Relaxed structures from a DFT study of SiH4 adsorbed on Mo(110) precovered with 2.9 (CH3)3CN per nm²

They can include metastable forms and reference structures, such as a clean host or a free molecule. Learned potentials proposed many of the starting structures, and made any amorphous part.

A slab (C20H49Mo100N5Si), relaxed in rev-vdW-DF2 with the first 50 atoms held:
175
Lattice="13.6343 0 0 -4.5448 12.8545 0 0 0 25" pbc="T T F"
Mo 0 0 6
Mo 2.727 0 6
Mo 5.454 0 6
Mo 8.181 0 6
Mo 10.907 0 6
Mo -0.909 2.571 6
Mo 1.818 2.571 6
Mo 4.545 2.571 6
Mo 7.272 2.571 6
Mo 9.998 2.571 6
Mo -1.818 5.142 6
Mo 0.909 5.142 6
Mo 3.636 5.142 6
Mo 6.363 5.142 6
Mo 9.089 5.142 6
Mo -2.727 7.713 6
Mo 0 7.713 6
Mo 2.727 7.713 6
Mo 5.454 7.713 6
Mo 8.181 7.713 6
Mo -3.636 10.284 6
Mo -0.909 10.284 6
Mo 1.818 10.284 6
Mo 4.545 10.284 6
Mo 7.272 10.284 6
Mo 0.909 1.286 8.226
Mo 3.636 1.286 8.226
Mo 6.363 1.286 8.226
Mo 9.089 1.286 8.226
Mo 11.816 1.286 8.226
Mo 0 3.856 8.226
Mo 2.727 3.856 8.226
Mo 5.454 3.856 8.226
Mo 8.181 3.856 8.226
Mo 10.907 3.856 8.226
Mo -0.909 6.427 8.226
Mo 1.818 6.427 8.226
Mo 4.545 6.427 8.226
Mo 7.272 6.427 8.226
Mo 9.999 6.427 8.226
Mo -1.818 8.998 8.226
Mo 0.909 8.998 8.226
Mo 3.636 8.998 8.226
Mo 6.363 8.998 8.226
Mo 9.089 8.998 8.226
Mo -2.727 11.569 8.226
Mo 0 11.569 8.226
Mo 2.727 11.569 8.226
Mo 5.454 11.569 8.226
Mo 8.181 11.569 8.226
Mo 8.186 0.003 10.393
Mo 13.627 0.015 10.398
Mo 4.526 2.557 10.449
Mo -1.816 5.145 10.442
Mo 0.926 5.144 10.448
Mo 3.649 5.144 10.431
Mo 6.348 5.151 10.422
Mo -0.027 7.712 10.432
Mo 5.454 7.7 10.431
Mo -0.907 10.298 10.444
Mo 2.719 0 10.472
Mo 10.902 0.001 10.47
Mo 1.827 2.576 10.48
Mo 7.265 2.571 10.473
Mo 9.984 2.586 10.485
Mo 12.718 2.579 10.479
Mo 9.075 5.136 10.462
Mo 2.722 7.716 10.464
Mo 8.196 7.726 10.461
Mo 10.907 7.708 10.483
Mo -3.63 10.291 10.483
Mo 1.815 10.276 10.463
Mo 4.542 10.283 10.477
Mo 7.276 10.266 10.477
Mo 0.925 12.852 10.459
Mo 6.364 1.24 12.579
Mo 11.9 1.228 12.596
Mo 3.648 1.262 12.641
Mo 5.453 3.828 12.634
Mo -0.114 3.889 12.594
Mo 2.695 3.856 12.647
Mo -0.865 6.384 12.612
Mo 1.794 6.417 12.569
Mo 7.314 6.435 12.629
Mo 4.45 6.498 12.632
Mo 0.903 9.026 12.618
Mo 6.333 9.037 12.638
Mo -2.738 11.553 12.588
Mo -0.078 11.587 12.594
Mo 2.733 11.59 12.645
Mo 8.209 11.616 12.64
Mo 5.389 11.658 12.593
Mo 0.887 1.271 12.663
Mo 9.049 1.273 12.654
Mo 10.867 3.819 12.687
Mo 8.139 3.884 12.657
Mo 10.04 6.454 12.667
Mo -1.809 8.989 12.68
Mo 3.669 9.016 12.668
Mo 9.053 9.036 12.669
N 2.271 2.232 13.93
N 2.265 9.995 13.934
N 7.676 10.047 13.939
N 9.445 2.876 13.967
N -2.143 7.355 13.959
H 5.155 3.892 14.431
H 7.162 6.669 14.425
Si 5.917 5.464 14.484
H 4.528 6.448 14.495
H 5.705 11.419 15.032
H 0.019 10.717 15.175
H 9.529 0.503 15.308
H 7.182 12.387 15.344
H 7.853 1.113 15.388
C 2.243 2.278 15.427
H 1.117 8.122 15.409
C 2.102 10.066 15.418
C 7.481 10.231 15.413
C 9.379 2.669 15.452
H 1.386 4.282 15.539
H 3.171 4.258 15.546
H -1.271 5.269 15.465
H 9.935 5.854 15.515
C -2.1 7.288 15.451
H 5.844 8.782 15.471
H 1.182 12.032 15.498
H 3.439 0.469 15.63
H 0.904 0.565 15.595
H 4.401 1.977 15.596
H 0.076 2.145 15.584
H 11.469 2.103 15.603
H -0.045 6.542 15.552
H 9.377 7.532 15.615
H -2.323 9.458 15.583
H 9.393 11.249 15.63
C 6.631 11.48 15.64
H 3.558 11.656 15.659
C 8.878 1.259 15.77
H 7.358 3.364 15.779
H 8.555 4.678 15.779
H 2.837 8.059 15.805
H -0.673 8.872 15.818
C 0.922 10.991 15.752
C 0.966 1.608 15.946
C 2.27 3.735 15.907
H 11.173 3.838 15.858
C -1.05 6.257 15.894
C 10.163 6.839 15.947
H 4.222 10.012 15.86
C 3.467 1.521 15.961
H 6 5.411 15.979
H 7.415 8.117 15.96
C 1.915 8.643 15.957
C -1.722 8.653 16.029
C 6.776 9.007 16.017
C 10.776 2.833 16.052
C 8.378 3.642 16.082
H 9.425 9.527 16.079
C 8.824 10.44 16.115
C 3.357 10.655 16.061
H 6.321 11.574 16.693
H 0.666 10.949 16.824
H 8.869 1.09 16.86
H 0.952 1.607 17.048
H 2.27 3.776 17.009
H -1.034 6.174 16.993
H 10.133 6.756 17.046
H 1.669 8.651 17.03
H 3.477 1.538 17.063
H 10.755 2.67 17.142
H -1.863 8.668 17.123
H 6.528 9.191 17.074
H 8.434 3.584 17.182
H 3.225 10.734 17.153
H 8.664 10.703 17.173

A slab (C20H49Mo100N5Si), relaxed in rev-vdW-DF2 with the first 50 atoms held:
175
Lattice="13.6343 0 0 -4.5448 12.8545 0 0 0 25" pbc="T T F"
Mo 0 0 6
Mo 2.727 0 6
Mo 5.454 0 6
Mo 8.181 0 6
Mo 10.907 0 6
Mo -0.909 2.571 6
Mo 1.818 2.571 6
Mo 4.545 2.571 6
Mo 7.272 2.571 6
Mo 9.998 2.571 6
Mo -1.818 5.142 6
Mo 0.909 5.142 6
Mo 3.636 5.142 6
Mo 6.363 5.142 6
Mo 9.089 5.142 6
Mo -2.727 7.713 6
Mo 0 7.713 6
Mo 2.727 7.713 6
Mo 5.454 7.713 6
Mo 8.181 7.713 6
Mo -3.636 10.284 6
Mo -0.909 10.284 6
Mo 1.818 10.284 6
Mo 4.545 10.284 6
Mo 7.272 10.284 6
Mo 0.909 1.286 8.226
Mo 3.636 1.286 8.226
Mo 6.363 1.286 8.226
Mo 9.089 1.286 8.226
Mo 11.816 1.286 8.226
Mo 0 3.856 8.226
Mo 2.727 3.856 8.226
Mo 5.454 3.856 8.226
Mo 8.181 3.856 8.226
Mo 10.907 3.856 8.226
Mo -0.909 6.427 8.226
Mo 1.818 6.427 8.226
Mo 4.545 6.427 8.226
Mo 7.272 6.427 8.226
Mo 9.999 6.427 8.226
Mo -1.818 8.998 8.226
Mo 0.909 8.998 8.226
Mo 3.636 8.998 8.226
Mo 6.363 8.998 8.226
Mo 9.089 8.998 8.226
Mo -2.727 11.569 8.226
Mo 0 11.569 8.226
Mo 2.727 11.569 8.226
Mo 5.454 11.569 8.226
Mo 8.181 11.569 8.226
Mo 8.184 0 10.392
Mo 13.626 0.016 10.4
Mo 4.529 2.555 10.449
Mo 3.649 5.144 10.433
Mo 6.352 5.145 10.425
Mo -1.812 5.152 10.435
Mo -0.027 7.712 10.433
Mo 5.451 7.697 10.431
Mo -0.906 10.3 10.44
Mo 2.721 -0.001 10.469
Mo 10.903 0.003 10.475
Mo 1.828 2.575 10.48
Mo 7.267 2.568 10.474
Mo 9.986 2.585 10.477
Mo 12.72 2.579 10.482
Mo 0.925 5.143 10.456
Mo 9.075 5.132 10.457
Mo 2.723 7.714 10.467
Mo 8.192 7.726 10.458
Mo 10.903 7.712 10.478
Mo -3.635 10.291 10.483
Mo 1.815 10.275 10.463
Mo 4.541 10.284 10.481
Mo 7.272 10.268 10.477
Mo 0.927 12.851 10.462
Mo 6.368 1.238 12.587
Mo 11.902 1.233 12.613
Mo 3.651 1.252 12.643
Mo 9.049 1.271 12.641
Mo 2.702 3.845 12.648
Mo 5.459 3.819 12.627
Mo -0.11 3.905 12.605
Mo -0.87 6.396 12.624
Mo 1.796 6.408 12.576
Mo 7.312 6.429 12.62
Mo 10.029 6.446 12.644
Mo 4.452 6.492 12.642
Mo 0.895 9.018 12.608
Mo 6.33 9.027 12.631
Mo -2.738 11.549 12.585
Mo -0.079 11.588 12.602
Mo 8.205 11.616 12.64
Mo 5.378 11.663 12.61
Mo 0.886 1.275 12.655
Mo 10.882 3.84 12.664
Mo 8.155 3.874 12.679
Mo -1.817 8.998 12.667
Mo 3.666 9.003 12.67
Mo 9.041 9.041 12.676
Mo 2.728 11.579 12.654
N 2.288 2.217 13.933
N -2.192 7.377 13.939
N 2.254 9.977 13.937
N 7.64 10.053 13.941
N 9.537 2.863 13.954
H 5.062 3.932 14.394
H 7.111 6.709 14.405
Si 5.963 5.418 14.484
H 4.585 6.412 14.513
H 5.486 11.25 14.898
H -0.047 10.669 15.106
H 8.954 0.521 15.191
H 11.44 1.439 15.187
H 6.874 12.365 15.196
H 9.403 6.33 15.313
H 1.026 8.046 15.309
H 9.299 8.089 15.344
H 0.259 1.202 15.438
C 2.187 2.234 15.427
C 9.605 2.594 15.427
H 0.618 3.749 15.447
C -2.311 7.371 15.425
C 2.023 9.998 15.413
C 7.362 10.267 15.4
H 5.816 8.729 15.475
H -2.282 9.55 15.536
C 6.389 11.438 15.524
H 1.118 11.968 15.503
H 1.678 0.128 15.598
H 7.637 1.661 15.569
H 11.711 3.131 15.65
H 2.268 4.417 15.566
H -1.818 5.254 15.552
H 4.005 1.06 15.67
C 0.837 10.924 15.723
H 9.11 11.525 15.651
C 8.69 1.415 15.782
C 11.052 2.266 15.812
H 4.265 2.816 15.807
H -0.425 6.331 15.767
C 9.842 7.231 15.767
H 2.732 7.975 15.762
H 3.462 11.576 15.804
C 1.26 1.104 15.892
C 1.62 3.583 15.885
H 8.138 4.129 15.9
C 1.806 8.556 15.898
H -0.716 8.776 15.851
C 3.571 2.001 16.049
H 6.083 5.326 15.977
C -1.495 6.206 15.998
H 7.406 8.161 16.021
C -1.792 8.685 16.012
C 6.726 9.02 16.03
H 4.12 9.92 15.959
H 9.835 4.644 16.105
C 3.245 10.554 16.143
C 9.139 3.81 16.227
H 9.366 9.852 16.196
C 8.638 10.667 16.152
H 6.026 11.569 16.556
H 0.537 10.861 16.782
H 8.785 1.16 16.851
H 11.125 1.953 16.866
H 9.67 7.201 16.856
H 1.147 1.122 16.989
H 1.525 3.613 16.983
H 1.523 8.535 16.963
H 3.482 1.926 17.144
H -1.613 6.149 17.093
H -1.983 8.725 17.098
H 6.444 9.227 17.075
H 3.057 10.581 17.229
H 8.389 10.958 17.185
H 9.089 3.558 17.298

A slab (C20H49Mo100N5Si), relaxed in rev-vdW-DF2 with the first 50 atoms held:
175
Lattice="13.6343 0 0 -4.5448 12.8545 0 0 0 25" pbc="T T F"
Mo 0 0 6
Mo 2.727 0 6
Mo 5.454 0 6
Mo 8.181 0 6
Mo 10.907 0 6
Mo -0.909 2.571 6
Mo 1.818 2.571 6
Mo 4.545 2.571 6
Mo 7.272 2.571 6
Mo 9.998 2.571 6
Mo -1.818 5.142 6
Mo 0.909 5.142 6
Mo 3.636 5.142 6
Mo 6.363 5.142 6
Mo 9.089 5.142 6
Mo -2.727 7.713 6
Mo 0 7.713 6
Mo 2.727 7.713 6
Mo 5.454 7.713 6
Mo 8.181 7.713 6
Mo -3.636 10.284 6
Mo -0.909 10.284 6
Mo 1.818 10.284 6
Mo 4.545 10.284 6
Mo 7.272 10.284 6
Mo 0.909 1.286 8.226
Mo 3.636 1.286 8.226
Mo 6.363 1.286 8.226
Mo 9.089 1.286 8.226
Mo 11.816 1.286 8.226
Mo 0 3.856 8.226
Mo 2.727 3.856 8.226
Mo 5.454 3.856 8.226
Mo 8.181 3.856 8.226
Mo 10.907 3.856 8.226
Mo -0.909 6.427 8.226
Mo 1.818 6.427 8.226
Mo 4.545 6.427 8.226
Mo 7.272 6.427 8.226
Mo 9.999 6.427 8.226
Mo -1.818 8.998 8.226
Mo 0.909 8.998 8.226
Mo 3.636 8.998 8.226
Mo 6.363 8.998 8.226
Mo 9.089 8.998 8.226
Mo -2.727 11.569 8.226
Mo 0 11.569 8.226
Mo 2.727 11.569 8.226
Mo 5.454 11.569 8.226
Mo 8.181 11.569 8.226
Mo 0.006 0.009 10.447
Mo 4.555 2.569 10.396
Mo 10.011 2.585 10.368
Mo 0.883 5.126 10.429
Mo 6.343 5.164 10.43
Mo 0.022 7.717 10.436
Mo 8.172 7.737 10.449
Mo 1.807 10.26 10.444
Mo 9.968 10.282 10.445
Mo 3.633 12.842 10.446
Mo 10.912 0.011 10.478
Mo 1.831 2.574 10.468
Mo 7.278 2.571 10.461
Mo 12.72 2.562 10.461
Mo 3.638 5.142 10.496
Mo 9.09 5.148 10.463
Mo -1.815 5.155 10.458
Mo -2.717 7.705 10.455
Mo 2.745 7.693 10.483
Mo 5.429 7.707 10.491
Mo -0.918 10.283 10.466
Mo 4.545 10.304 10.456
Mo 7.253 10.293 10.499
Mo 0.917 12.847 10.487
Mo -1.812 12.853 10.47
Mo 6.409 1.245 12.611
Mo 0.825 1.295 12.616
Mo 3.656 1.27 12.611
Mo 11.821 1.285 12.59
Mo 9.164 1.397 12.592
Mo 0.057 3.82 12.585
Mo 2.709 3.835 12.578
Mo 5.428 3.796 12.607
Mo 8.207 3.846 12.563
Mo 10.88 3.85 12.624
Mo 1.747 6.39 12.624
Mo 7.299 6.438 12.617
Mo 9.996 6.453 12.647
Mo -1.821 8.991 12.556
Mo 0.841 9.022 12.607
Mo 9.146 8.988 12.607
Mo -2.738 11.587 12.636
Mo -0.911 6.398 12.659
Mo 3.624 9.034 12.669
Mo 6.337 9.078 12.676
Mo 0.007 11.541 12.675
Mo 2.657 11.524 12.67
Mo 5.317 11.647 12.653
Mo 8.169 11.571 12.682
Mo 4.484 6.469 12.848
N 8.283 0.032 13.877
N 11.352 5.395 13.946
N 7.831 9.918 13.942
N -1.394 12.592 13.937
N 2.92 7.515 13.963
H 5.273 3.726 14.422
H 7.319 6.545 14.435
Si 6.212 5.204 14.492
H 4.872 6.164 14.629
H 0.531 8.254 14.931
H 0.845 0.415 15.072
H 6.512 1.544 15.194
H 1.286 5.745 15.237
C 8.242 0.207 15.373
H 1.913 1.82 15.366
H 8.066 2.378 15.401
H -0.305 4.23 15.359
C 11.398 5.252 15.434
C 2.538 7.531 15.42
H 9.897 9.066 15.45
H 1.713 9.541 15.354
C 7.878 9.887 15.438
C -1.583 12.771 15.409
H 10.188 1.185 15.503
H 4.273 1.653 15.542
H 11.929 3.131 15.464
H 9.605 4.02 15.522
H 8.611 7.841 15.601
C 1.381 8.522 15.596
H 6.249 8.482 15.564
H 5.74 10.185 15.624
H -2.438 10.764 15.577
H 2.015 11.692 15.554
H 7.66 12.062 15.551
C 1.711 0.776 15.66
C 7.486 1.495 15.712
H 9.291 5.762 15.7
H -0.689 6.745 15.724
H -2.34 7.406 15.744
H 9.32 11.468 15.731
H 5.694 12.271 15.679
C -1.303 4.095 15.816
H 2.952 5.417 15.769
H 3.603 10.942 15.809
H 5.073 0.091 15.874
C 9.662 0.316 15.93
C 2.113 6.124 15.863
C 8.913 8.855 15.9
H -0.71 10.857 15.94
C 4.151 0.664 16.015
H 6.444 5.037 15.966
C 9.989 4.954 15.964
H 4.048 8.975 15.972
C 6.51 9.475 15.959
C 8.276 11.258 15.982
C 3.01 11.847 16
C -1.718 6.554 16.053
C -1.67 11.384 16.061
H 4.525 7.287 16.29
C 3.688 7.997 16.307
H 0.99 8.517 16.627
H 1.417 0.771 16.722
H 7.29 1.563 16.795
H -1.171 4.044 16.91
H 1.775 6.138 16.912
H 9.636 0.416 17.028
H 9.02 8.884 16.997
H 3.995 0.814 17.096
H 10.006 4.845 17.06
H 6.495 9.428 17.06
H 8.173 11.286 17.08
H -1.898 11.464 17.136
H 2.896 11.971 17.089
H -1.724 6.49 17.153
H 3.34 8.091 17.348

A slab (C20H49Mo100N5Si), relaxed in rev-vdW-DF2 with the first 50 atoms held:
175
Lattice="13.6343 0 0 -4.5448 12.8545 0 0 0 25" pbc="T T F"
Mo 0 0 6
Mo 2.727 0 6
Mo 5.454 0 6
Mo 8.181 0 6
Mo 10.907 0 6
Mo -0.909 2.571 6
Mo 1.818 2.571 6
Mo 4.545 2.571 6
Mo 7.272 2.571 6
Mo 9.998 2.571 6
Mo -1.818 5.142 6
Mo 0.909 5.142 6
Mo 3.636 5.142 6
Mo 6.363 5.142 6
Mo 9.089 5.142 6
Mo -2.727 7.713 6
Mo 0 7.713 6
Mo 2.727 7.713 6
Mo 5.454 7.713 6
Mo 8.181 7.713 6
Mo -3.636 10.284 6
Mo -0.909 10.284 6
Mo 1.818 10.284 6
Mo 4.545 10.284 6
Mo 7.272 10.284 6
Mo 0.909 1.286 8.226
Mo 3.636 1.286 8.226
Mo 6.363 1.286 8.226
Mo 9.089 1.286 8.226
Mo 11.816 1.286 8.226
Mo 0 3.856 8.226
Mo 2.727 3.856 8.226
Mo 5.454 3.856 8.226
Mo 8.181 3.856 8.226
Mo 10.907 3.856 8.226
Mo -0.909 6.427 8.226
Mo 1.818 6.427 8.226
Mo 4.545 6.427 8.226
Mo 7.272 6.427 8.226
Mo 9.999 6.427 8.226
Mo -1.818 8.998 8.226
Mo 0.909 8.998 8.226
Mo 3.636 8.998 8.226
Mo 6.363 8.998 8.226
Mo 9.089 8.998 8.226
Mo -2.727 11.569 8.226
Mo 0 11.569 8.226
Mo 2.727 11.569 8.226
Mo 5.454 11.569 8.226
Mo 8.181 11.569 8.226
Mo 0.001 0.003 10.386
Mo 8.188 0.003 10.39
Mo 4.53 2.554 10.447
Mo 3.663 5.145 10.419
Mo 6.351 5.151 10.421
Mo -0.029 7.708 10.434
Mo 5.457 7.705 10.427
Mo -0.908 10.294 10.443
Mo 5.467 0 10.464
Mo 10.906 0.001 10.47
Mo -0.908 2.581 10.491
Mo 1.822 2.585 10.469
Mo 7.266 2.572 10.471
Mo 9.99 2.588 10.488
Mo -1.813 5.138 10.458
Mo 0.923 5.136 10.458
Mo 9.076 5.135 10.462
Mo 2.72 7.716 10.461
Mo 8.198 7.724 10.464
Mo 10.907 7.704 10.484
Mo -3.629 10.287 10.485
Mo 1.814 10.278 10.463
Mo 4.541 10.282 10.477
Mo 7.274 10.263 10.477
Mo -1.826 12.853 10.47
Mo 3.68 1.241 12.603
Mo 6.373 1.232 12.578
Mo 11.892 1.218 12.585
Mo 5.436 3.825 12.644
Mo 2.72 3.87 12.626
Mo -0.854 6.376 12.62
Mo 1.792 6.433 12.557
Mo 7.313 6.431 12.631
Mo 4.461 6.505 12.614
Mo 0.9 9.022 12.623
Mo 6.334 9.039 12.637
Mo -2.736 11.568 12.6
Mo -0.078 11.575 12.599
Mo 2.741 11.586 12.646
Mo 8.226 11.613 12.635
Mo 5.389 11.652 12.596
Mo 0.882 1.264 12.653
Mo 9.05 1.273 12.652
Mo -0.046 3.845 12.681
Mo 10.878 3.813 12.697
Mo 8.143 3.884 12.651
Mo 10.04 6.446 12.67
Mo -1.809 8.985 12.68
Mo 3.668 9.017 12.667
Mo 9.054 9.029 12.673
N 1.454 2.828 13.927
N 2.254 10.003 13.937
N 7.672 10.055 13.937
N 9.423 2.869 13.967
N -2.148 7.354 13.957
H 5.049 3.909 14.418
H 7.158 6.644 14.435
Si 5.894 5.468 14.48
H 4.522 6.485 14.475
H 5.656 11.392 14.996
H 3.74 1.927 15.051
H -0.004 10.715 15.172
H 9.446 0.492 15.307
H 7.109 12.404 15.303
H 2.477 0.674 15.355
H 7.773 1.113 15.358
C 1.733 2.729 15.396
H 3.127 4.417 15.439
H 1.077 8.12 15.373
C 2.077 10.058 15.419
C 7.463 10.258 15.407
C 9.309 2.66 15.451
H -1.339 5.276 15.482
H 9.86 5.899 15.482
C -2.142 7.301 15.45
H 5.851 8.784 15.476
H 1.158 12.027 15.509
C 2.828 1.68 15.637
H 11.381 2.08 15.64
H -0.104 6.538 15.609
H 9.341 7.591 15.566
H -2.336 9.474 15.555
H 9.334 11.35 15.638
C 6.579 11.487 15.607
H 0.078 1.355 15.728
H 7.29 3.384 15.725
H 1.426 4.86 15.732
H 3.537 11.635 15.703
C 8.792 1.253 15.757
H 8.512 4.678 15.782
H 2.793 8.04 15.786
H -0.702 8.867 15.849
C 0.897 10.984 15.755
H 11.093 3.817 15.895
C 2.192 4.095 15.927
C -1.119 6.259 15.922
C 10.102 6.88 15.916
C 1.873 8.628 15.937
H 4.192 9.984 15.879
H -0.319 3.073 15.996
H 5.95 5.412 15.976
H 7.431 8.146 15.972
C -1.76 8.665 16.028
C 6.779 9.027 16.021
C 0.458 2.309 16.128
C 10.689 2.813 16.081
C 8.305 3.639 16.062
H 9.43 9.627 16.087
C 8.793 10.516 16.117
C 3.328 10.628 16.084
H 3.132 1.657 16.696
H 6.257 11.59 16.657
H 8.764 1.084 16.847
H 0.636 10.933 16.825
H 2.373 4.045 17.012
H -1.134 6.171 17.022
H 10.045 6.802 17.015
H 1.616 8.622 17.008
H -1.936 8.691 17.116
H 6.526 9.215 17.076
H 0.654 2.19 17.206
H 10.648 2.648 17.17
H 8.328 3.564 17.162
H 3.186 10.688 17.176
H 8.614 10.772 17.174

A slab (C20H49Mo100N5Si), relaxed in rev-vdW-DF2 with the first 50 atoms held:
175
Lattice="13.6343 0 0 -4.5448 12.8545 0 0 0 25" pbc="T T F"
Mo 0 0 6
Mo 2.727 0 6
Mo 5.454 0 6
Mo 8.181 0 6
Mo 10.907 0 6
Mo -0.909 2.571 6
Mo 1.818 2.571 6
Mo 4.545 2.571 6
Mo 7.272 2.571 6
Mo 9.998 2.571 6
Mo -1.818 5.142 6
Mo 0.909 5.142 6
Mo 3.636 5.142 6
Mo 6.363 5.142 6
Mo 9.089 5.142 6
Mo -2.727 7.713 6
Mo 0 7.713 6
Mo 2.727 7.713 6
Mo 5.454 7.713 6
Mo 8.181 7.713 6
Mo -3.636 10.284 6
Mo -0.909 10.284 6
Mo 1.818 10.284 6
Mo 4.545 10.284 6
Mo 7.272 10.284 6
Mo 0.909 1.286 8.226
Mo 3.636 1.286 8.226
Mo 6.363 1.286 8.226
Mo 9.089 1.286 8.226
Mo 11.816 1.286 8.226
Mo 0 3.856 8.226
Mo 2.727 3.856 8.226
Mo 5.454 3.856 8.226
Mo 8.181 3.856 8.226
Mo 10.907 3.856 8.226
Mo -0.909 6.427 8.226
Mo 1.818 6.427 8.226
Mo 4.545 6.427 8.226
Mo 7.272 6.427 8.226
Mo 9.999 6.427 8.226
Mo -1.818 8.998 8.226
Mo 0.909 8.998 8.226
Mo 3.636 8.998 8.226
Mo 6.363 8.998 8.226
Mo 9.089 8.998 8.226
Mo -2.727 11.569 8.226
Mo 0 11.569 8.226
Mo 2.727 11.569 8.226
Mo 5.454 11.569 8.226
Mo 8.181 11.569 8.226
Mo 1.821 2.573 10.396
Mo 10.011 2.575 10.428
Mo 11.809 5.125 10.418
Mo 5.468 7.716 10.449
Mo -3.63 10.296 10.441
Mo 1.833 10.276 10.394
Mo 7.28 10.266 10.445
Mo 2.728 0.012 10.457
Mo 8.185 0.011 10.467
Mo -0.899 2.564 10.462
Mo 4.537 2.574 10.463
Mo 7.282 2.565 10.465
Mo 0.903 5.133 10.477
Mo 3.64 5.148 10.481
Mo 6.35 5.126 10.452
Mo 9.077 5.142 10.464
Mo -2.722 7.713 10.478
Mo -0.002 7.706 10.468
Mo 2.741 7.718 10.476
Mo 8.177 7.716 10.476
Mo -0.899 10.281 10.461
Mo 4.542 10.284 10.459
Mo 0.922 12.847 10.463
Mo 6.364 12.85 10.488
Mo 9.083 12.853 10.47
Mo 0.935 1.309 12.622
Mo 3.626 1.271 12.578
Mo 6.336 1.296 12.647
Mo 2.725 3.806 12.648
Mo 5.509 3.845 12.642
Mo 10.921 3.841 12.573
Mo 0.008 3.874 12.578
Mo 8.19 3.875 12.581
Mo 1.81 6.431 12.606
Mo 10.089 6.371 12.579
Mo -1.837 9.01 12.65
Mo 0.934 9.025 12.634
Mo 3.634 8.973 12.592
Mo 6.342 9.015 12.631
Mo -2.671 11.511 12.582
Mo 2.712 11.532 12.626
Mo 5.522 11.514 12.585
Mo 0.014 11.563 12.569
Mo 9.095 1.264 12.663
Mo 11.77 1.317 12.656
Mo -0.912 6.43 12.668
Mo 4.535 6.401 12.667
Mo 7.29 6.44 12.657
Mo 9.099 9.021 12.663
Mo 8.221 11.607 12.673
N 7.685 0.278 13.921
N 13.195 0.415 13.942
N 4.093 4.746 13.947
N -0.424 8.054 13.938
N 7.732 8.059 13.935
H 5.069 11.864 15.245
C 7.761 0.148 15.406
H 1.901 0.462 15.443
C 13.35 0.485 15.429
H 0.448 2.542 15.391
H 2.558 3.043 15.447
C 4.03 4.64 15.442
H 1.438 6.852 15.445
C -0.371 8.033 15.43
C 7.783 8.081 15.429
H -3.387 11.699 15.444
H 4.986 2.691 15.51
H 1.84 4.672 15.542
H 5.602 8.278 15.537
H 8.941 9.925 15.507
H 3.614 10.855 15.461
H 9.374 1.607 15.587
H 12.324 2.398 15.6
H 6.131 4.055 15.577
H -0.846 5.913 15.623
H 7.164 5.984 15.551
H 8.914 6.234 15.638
H -2.275 6.969 15.597
H 9.922 8.442 15.555
H 1.734 8.609 15.55
H -1.88 9.605 15.623
H 6.483 9.807 15.649
H -0.206 10.194 15.636
H 1.385 11.84 15.578
H 5.677 0.74 15.706
H 7.744 2.304 15.73
H 3.521 6.751 15.662
H 7.595 11.553 15.733
C 4.095 11.798 15.767
C -3.484 12.726 15.841
H 11.244 0.23 15.857
C -0.342 1.951 15.879
C 5.144 3.701 15.918
C 2.686 4.051 15.878
H 5.243 6.375 15.863
C 1.069 7.795 15.884
C 8.986 8.9 15.904
C 8.362 1.432 15.992
C 7.942 6.65 15.954
C -1.241 6.886 15.962
C 6.502 8.749 15.951
C -0.863 9.38 15.978
C 1.811 12.774 15.979
C 4.23 6.017 16.071
C 7.65 12.59 16.095
H 10.509 4.066 16.252
H 4.294 11.76 16.85
H -3.394 12.68 16.938
H -0.213 2.023 16.972
H 5.157 3.639 17.019
H 2.642 3.963 16.976
H 1.131 7.708 16.981
H 9.012 8.952 17.006
H 8.433 1.362 17.089
H 7.893 6.625 17.055
H -1.252 6.891 17.064
H 6.457 8.702 17.052
H -0.87 9.367 17.08
H 1.853 12.7 17.078
H 4.1 5.971 17.165
H 7.774 12.575 17.19
Si 10.697 3.971 17.73
H 12.06 4.447 18.101
H 10.544 2.557 18.174
H 9.679 4.816 18.42
